Relaxed crystal structures

Zr3Pt4Sb4 (I-42m), relaxed in r2SCAN:
{"group": "I-42m", "cell": {"a": 6.385, "c": 12.533}, "sites": [["Zr", "2a", 0, 0, 0], ["Zr", "4d", 0, 0.5, 0.25], ["Pt", "8i", 0.2354, 0.2354, 0.1309], ["Sb", "4c", 0, 0.5, 0], ["Sb", "4e", 0, 0, 0.2657]]}

LaZrPt (Pnma), relaxed in r2SCAN:
{"group": "Pnma", "cell": {"a": 8.045, "b": 4.735, "c": 7.802}, "sites": [["La", "4c", 0.0383, 0.25, 0.1598], ["Zr", "4c", 0.1384, 0.25, 0.5794], ["Pt", "4c", 0.3045, 0.25, 0.8978]]}
